Relaxed structures from a DFT study of Ni(CO) adsorbed on Al/Ni-terminated NiAl(110)

They can include metastable forms and reference structures, such as a clean host or a free molecule. Learned potentials proposed many of the starting structures, and made any amorphous part.

A slab (Al32CNi33O), relaxed in rev-vdW-DF2 with the first 32 atoms held:
67
Lattice="9.9787 0 0 -3.3262 9.408 0 0 0 22.5" pbc="T T F"
Ni 0 0 6
Al 2.495 0 6
Ni 4.989 0 6
Al 7.484 0 6
Al -0.832 2.352 6
Ni 1.663 2.352 6
Al 4.158 2.352 6
Ni 6.652 2.352 6
Ni -1.663 4.704 6
Al 0.832 4.704 6
Ni 3.326 4.704 6
Al 5.821 4.704 6
Al -2.495 7.056 6
Ni 0 7.056 6
Al 2.495 7.056 6
Ni 4.989 7.056 6
Al 0.832 1.176 8.037
Ni 3.326 1.176 8.037
Al 5.821 1.176 8.037
Ni 8.316 1.176 8.037
Ni 0 3.528 8.037
Al 2.495 3.528 8.037
Ni 4.989 3.528 8.037
Al 7.484 3.528 8.037
Al -0.832 5.88 8.037
Ni 1.663 5.88 8.037
Al 4.158 5.88 8.037
Ni 6.653 5.88 8.037
Ni -1.663 8.232 8.037
Al 0.832 8.232 8.037
Ni 3.326 8.232 8.037
Al 5.821 8.232 8.037
Ni 0.003 0.027 10.014
Al 2.495 0 10.036
Al 4.123 2.302 9.995
Ni 1.639 2.355 10.029
Ni 6.63 2.358 10.046
Al 9.129 2.37 10.046
Ni 3.34 4.685 10.046
Al 2.519 7.045 10.047
Ni 0.026 7.068 10.015
Ni 1.675 9.386 10.029
Al 7.487 0.001 10.052
Al 0.832 4.706 10.052
Ni 8.293 4.722 10.089
Ni 5.015 7.04 10.089
Al -2.483 7.072 10.074
Al 5.831 4.717 10.152
Ni 4.842 3.318 11.938
Ni 3.295 1.13 11.973
Ni 8.307 1.208 11.972
Ni -0.028 3.538 11.976
Ni 1.698 5.882 11.972
Ni 3.346 8.208 11.977
Ni -1.611 8.303 11.979
Al -0.732 5.913 12.135
Al 5.82 8.335 12.135
Al 5.825 1.131 12.184
Al 0.82 1.202 12.182
Al 2.452 3.516 12.184
Al 7.442 3.521 12.173
Al 4.166 5.837 12.174
Ni 6.85 6.158 12.241
Al 0.861 8.229 12.183
Ni 5.776 4.638 13.619
C 6.797 6.077 14.153
O 7.151 6.574 15.158

A slab (Al32CNi33O), relaxed in rev-vdW-DF2 with the first 32 atoms held:
67
Lattice="9.9787 0 0 -3.3262 9.408 0 0 0 22.5" pbc="T T F"
Ni 0 0 6
Al 2.495 0 6
Ni 4.989 0 6
Al 7.484 0 6
Al -0.832 2.352 6
Ni 1.663 2.352 6
Al 4.158 2.352 6
Ni 6.652 2.352 6
Ni -1.663 4.704 6
Al 0.832 4.704 6
Ni 3.326 4.704 6
Al 5.821 4.704 6
Al -2.495 7.056 6
Ni 0 7.056 6
Al 2.495 7.056 6
Ni 4.989 7.056 6
Al 0.832 1.176 8.037
Ni 3.326 1.176 8.037
Al 5.821 1.176 8.037
Ni 8.316 1.176 8.037
Ni 0 3.528 8.037
Al 2.495 3.528 8.037
Ni 4.989 3.528 8.037
Al 7.484 3.528 8.037
Al -0.832 5.88 8.037
Ni 1.663 5.88 8.037
Al 4.158 5.88 8.037
Ni 6.653 5.88 8.037
Ni -1.663 8.232 8.037
Al 0.832 8.232 8.037
Ni 3.326 8.232 8.037
Al 5.821 8.232 8.037
Ni 4.999 0.002 10.045
Ni 9.977 0.001 10.027
Ni 6.662 2.345 10.049
Al -0.817 2.362 10.044
Ni 1.672 2.352 10.03
Ni 3.323 4.706 10.022
Ni 8.317 4.694 10.045
Ni 4.992 7.048 10.03
Ni 0.004 7.053 10.03
Al 4.153 9.391 10.044
Al 4.165 2.353 10.06
Al 0.835 4.702 10.064
Al 5.823 4.697 10.06
Al -2.488 7.054 10.052
Al 2.498 7.053 10.064
Al -0.827 9.402 10.052
Ni 8.407 1.112 11.927
Ni 3.325 1.163 11.972
Ni 0.017 3.517 11.99
Ni 4.984 3.532 11.975
Ni 1.672 5.874 11.988
Ni 6.664 5.885 11.972
Ni -1.646 8.22 11.976
Ni 3.342 8.22 11.99
Al 0.855 1.161 12.17
Al 5.808 1.159 12.199
Al 2.504 3.524 12.166
Al 7.496 3.546 12.2
Al -0.817 5.876 12.167
Al 4.165 5.872 12.166
Al 0.84 8.22 12.167
Al 5.843 8.215 12.17
Ni 7.38 1.837 13.855
C 6.483 2.471 15.22
O 5.839 2.925 16.061

A slab (Al32CNi33O), relaxed in rev-vdW-DF2 with the first 32 atoms held:
67
Lattice="9.9787 0 0 -3.3262 9.408 0 0 0 22.5" pbc="T T F"
Ni 0 0 6
Al 2.495 0 6
Ni 4.989 0 6
Al 7.484 0 6
Al -0.832 2.352 6
Ni 1.663 2.352 6
Al 4.158 2.352 6
Ni 6.652 2.352 6
Ni -1.663 4.704 6
Al 0.832 4.704 6
Ni 3.326 4.704 6
Al 5.821 4.704 6
Al -2.495 7.056 6
Ni 0 7.056 6
Al 2.495 7.056 6
Ni 4.989 7.056 6
Al 0.832 1.176 8.037
Ni 3.326 1.176 8.037
Al 5.821 1.176 8.037
Ni 8.316 1.176 8.037
Ni 0 3.528 8.037
Al 2.495 3.528 8.037
Ni 4.989 3.528 8.037
Al 7.484 3.528 8.037
Al -0.832 5.88 8.037
Ni 1.663 5.88 8.037
Al 4.158 5.88 8.037
Ni 6.653 5.88 8.037
Ni -1.663 8.232 8.037
Al 0.832 8.232 8.037
Ni 3.326 8.232 8.037
Al 5.821 8.232 8.037
Ni 0.018 0.007 10.021
Al 7.496 0.016 10.047
Ni 1.671 2.337 10.03
Al -0.831 2.353 10.046
Ni 6.653 2.371 10.021
Al 0.809 4.671 10.011
Ni 3.312 4.708 10.04
Ni 8.299 4.707 10.03
Ni 0.008 7.044 10.04
Al 4.161 2.353 10.06
Al 5.807 4.714 10.054
Al -2.495 7.059 10.06
Al 2.501 7.065 10.114
Ni 4.979 7.057 10.06
Al -0.818 9.398 10.054
Ni 1.668 9.399 10.06
Ni 3.338 1.159 11.98
Ni 8.34 1.211 11.977
Ni -0.011 3.513 11.973
Ni 4.984 3.548 11.98
Ni 1.571 5.75 11.96
Ni 6.633 5.886 11.98
Ni -1.643 8.234 11.98
Ni 3.422 8.368 12.031
Al 0.844 1.174 12.173
Al 5.828 1.225 12.155
Al 2.5 3.503 12.179
Al 7.478 3.54 12.173
Al -0.857 5.877 12.179
Al 4.127 5.891 12.199
Al 0.852 8.206 12.199
Al 5.865 8.255 12.155
Ni 2.434 6.969 13.729
C 3.06 7.854 15.107
O 3.507 8.485 15.963

A slab (Al32CNi33O), relaxed in rev-vdW-DF2 with the first 32 atoms held:
67
Lattice="9.9787 0 0 -3.3262 9.408 0 0 0 22.5" pbc="T T F"
Ni 0 0 6
Al 2.495 0 6
Ni 4.989 0 6
Al 7.484 0 6
Al -0.832 2.352 6
Ni 1.663 2.352 6
Al 4.158 2.352 6
Ni 6.652 2.352 6
Ni -1.663 4.704 6
Al 0.832 4.704 6
Ni 3.326 4.704 6
Al 5.821 4.704 6
Al -2.495 7.056 6
Ni 0 7.056 6
Al 2.495 7.056 6
Ni 4.989 7.056 6
Al 0.832 1.176 8.037
Ni 3.326 1.176 8.037
Al 5.821 1.176 8.037
Ni 8.316 1.176 8.037
Ni 0 3.528 8.037
Al 2.495 3.528 8.037
Ni 4.989 3.528 8.037
Al 7.484 3.528 8.037
Al -0.832 5.88 8.037
Ni 1.663 5.88 8.037
Al 4.158 5.88 8.037
Ni 6.653 5.88 8.037
Ni -1.663 8.232 8.037
Al 0.832 8.232 8.037
Ni 3.326 8.232 8.037
Al 5.821 8.232 8.037
Ni 4.986 0.002 10.022
Ni 1.667 2.349 10.03
Ni 6.655 2.344 10.03
Ni 3.335 4.706 10.044
Al 5.816 4.687 10.044
Ni 8.313 4.706 10.027
Ni 4.999 7.049 10.048
Al -2.481 7.066 10.044
Ni 0.008 7.056 10.03
Ni 6.654 9.399 10.044
Al 4.16 2.349 10.064
Al -0.825 2.35 10.052
Al 0.835 4.698 10.052
Al 2.501 7.057 10.06
Al -0.828 9.407 10.064
Al 4.159 9.402 10.06
Ni 6.742 5.817 11.928
Ni 3.335 1.17 11.988
Ni 8.327 1.183 11.971
Ni 0.016 3.517 11.976
Ni 5.004 3.516 11.99
Ni 1.66 5.867 11.971
Ni -1.647 8.222 11.99
Ni 3.32 8.237 11.974
Al 0.845 1.173 12.167
Al 5.828 1.169 12.166
Al 2.502 3.516 12.167
Al 7.505 3.512 12.17
Al -0.81 5.866 12.17
Al 4.143 5.862 12.197
Al 0.84 8.228 12.166
Al 5.832 8.252 12.197
Ni 5.707 6.548 13.852
C 4.801 7.189 15.206
O 4.15 7.65 16.04

A slab (Al32CNi33O), relaxed in rev-vdW-DF2 with the first 32 atoms held:
67
Lattice="9.9787 0 0 -3.3262 9.408 0 0 0 22.5" pbc="T T F"
Ni 0 0 6
Al 2.495 0 6
Ni 4.989 0 6
Al 7.484 0 6
Al -0.832 2.352 6
Ni 1.663 2.352 6
Al 4.158 2.352 6
Ni 6.652 2.352 6
Ni -1.663 4.704 6
Al 0.832 4.704 6
Ni 3.326 4.704 6
Al 5.821 4.704 6
Al -2.495 7.056 6
Ni 0 7.056 6
Al 2.495 7.056 6
Ni 4.989 7.056 6
Al 0.832 1.176 8.037
Ni 3.326 1.176 8.037
Al 5.821 1.176 8.037
Ni 8.316 1.176 8.037
Ni 0 3.528 8.037
Al 2.495 3.528 8.037
Ni 4.989 3.528 8.037
Al 7.484 3.528 8.037
Al -0.832 5.88 8.037
Ni 1.663 5.88 8.037
Al 4.158 5.88 8.037
Ni 6.653 5.88 8.037
Ni -1.663 8.232 8.037
Al 0.832 8.232 8.037
Ni 3.326 8.232 8.037
Al 5.821 8.232 8.037
Ni 4.981 0.015 10.03
Al 7.483 -0.001 10.046
Ni 6.635 2.346 10.022
Al 9.136 2.336 10.046
Ni 3.318 4.717 10.041
Ni 0.014 7.053 10.039
Al 2.518 7.089 10.01
Ni 5.006 7.053 10.03
Ni 6.652 9.388 10.021
Ni 1.659 2.362 10.061
Al 4.145 2.362 10.054
Ni -1.653 4.703 10.058
Al 0.825 4.695 10.114
Al 5.821 4.702 10.06
Al -2.481 7.046 10.054
Al -0.835 9.407 10.059
Ni 8.291 1.14 11.977
Ni 3.315 1.191 11.979
Ni -0.095 3.391 12.029
Ni 4.972 3.527 11.98
Ni 6.674 5.875 11.981
Ni 1.752 6.013 11.96
Ni -1.658 8.209 11.98
Ni 3.337 8.248 11.973
Al 0.825 1.125 12.154
Al 5.809 1.178 12.174
Al 7.443 3.506 12.157
Al 2.479 3.55 12.199
Al -0.797 5.866 12.199
Al 4.182 5.883 12.18
Al 5.827 8.22 12.174
Al 0.826 8.258 12.178
Ni 0.922 4.77 13.729
C 0.381 3.831 15.107
O 0.009 3.156 15.965
